Relaxed crystal structures

RbBa2TaO5 (I4/mcm), relaxed in r2SCAN:
{"group": "I4/mcm", "cell": {"a": 7.479, "c": 12.297}, "sites": [["Rb", "4a", 0, 0, 0.25], ["Ba", "8h", 0.1917, 0.6917, 0], ["Ta", "4b", 0, 0.5, 0.25], ["O", "4c", 0, 0, 0], ["O", "16l", 0.1358, 0.6358, 0.6551]]}

Ba5Ta2O10 (Pm), relaxed in r2SCAN:
{"group": "Pm", "cell": {"a": 6.065, "b": 9.201, "c": 6.079, "beta": 120.2}, "sites": [["Ba", "1b", 0.667, 0.5, 0.333], ["Ba", "2c", -0.0042, 0.2721, -0.0032], ["Ba", "1a", 0.2504, 0, 0.5924], ["Ba", "1a", 0.5858, 0, 0.276], ["Ta", "2c", 0.3284, 0.3431, 0.6625], ["O", "1b", 0.2218, 0.5, 0.3726], ["O", "1b", 0.6179, 0.5, 0.8411], ["O", "1b", 0.1582, 0.5, 0.7829], ["O", "2c", 0.4415, 0.2296, 0.9627], ["O", "2c", 0.0051, 0.2486, 0.4673], ["O", "2c", 0.5121, 0.2312, 0.5422], ["O", "1a", 0.11, 0, 0.1123]]}

Ba5Ta2O10 (C2), relaxed in r2SCAN:
{"group": "C2", "cell": {"a": 10.303, "b": 5.987, "c": 9.649, "beta": 110.5}, "sites": [["Ba", "2b", 0, 0.5, 0.5], ["Ba", "4c", 0.0874, 0.9991, 0.2571], ["Ba", "4c", 0.35, 0.9708, 0.0394], ["Ta", "4c", 0.7867, 0.0005, 0.3576], ["O", "2b", 0, 0.0003, 0.5], ["O", "4c", 0.2462, 0.2567, 0.4905], ["O", "4c", 0.5942, 0.0285, 0.2439], ["O", "4c", 0.8297, 0.2472, 0.2521], ["O", "4c", 0.8242, 0.7837, 0.2336], ["O", "2a", 0, 0.1423, 0]]}

Ba6Ta2O11 (Cm), relaxed in r2SCAN:
{"group": "Cm", "cell": {"a": 8.71, "b": 9.215, "c": 8.513, "beta": 90.58}, "sites": [["Ba", "2a", 0, 0, 0], ["Ba", "2a", 0.3992, 0, 0.4758], ["Ba", "4b", 0.1627, 0.2807, 0.2309], ["Ba", "4b", 0.2317, 0.2802, 0.7557], ["Ta", "2a", 0.4713, 0, 0.9519], ["Ta", "2a", 0.9274, 0, 0.465], ["O", "2a", 0.1029, 0, 0.328], ["O", "2a", 0.2638, 0, 0.8693], ["O", "2a", 0.4437, 0, 0.1785], ["O", "2a", 0.5511, 0, 0.7315], ["O", "2a", 0.7109, 0, 0.0024], ["O", "2a", 0.7139, 0, 0.4087], ["O", "2a", 0.95, 0, 0.6837], ["O", "4b", 0.4188, 0.2848, 0.438], ["O", "4b", 0.4836, 0.2202, 0.9523]]}

Ba5Ta2O10 (Cm), relaxed in r2SCAN:
{"group": "Cm", "cell": {"a": 10.388, "b": 5.925, "c": 9.686, "beta": 111}, "sites": [["Ba", "2a", 0.5, 0, 0.5], ["Ba", "2a", 0.0846, 0, 0.2577], ["Ba", "2a", 0.9148, 0, 0.743], ["Ba", "2a", 0.3298, 0, 0.0386], ["Ba", "2a", 0.6398, 0, 0.9595], ["Ta", "2a", 0.7862, 0, 0.3579], ["Ta", "2a", 0.215, 0, 0.6426], ["O", "2a", 0.0078, 0, 0.5113], ["O", "4b", 0.2513, 0.2505, 0.496], ["O", "2a", 0.5983, 0, 0.2333], ["O", "2a", 0.4128, 0, 0.7498], ["O", "4b", 0.8387, 0.2298, 0.2492], ["O", "4b", 0.1895, 0.238, 0.7621], ["O", "2a", 0.0765, 0, 0.0009]]}

Ba5Ta2O10 (C2/m), relaxed in r2SCAN:
{"group": "C2/m", "cell": {"a": 12.827, "b": 6.417, "c": 8.071, "beta": 109.12}, "sites": [["Ba", "2b", 0, 0.5, 0], ["Ba", "4i", 0.2295, 0, 0.1212], ["Ba", "4i", 0.2236, 0, 0.6088], ["Ta", "4i", -0.0007, 0, 0.2481], ["O", "2a", 0, 0, 0], ["O", "2c", 0, 0, 0.5], ["O", "8j", 0.122, 0.2139, 0.2986], ["O", "8j", 0.1185, 0.2128, 0.8275]]}
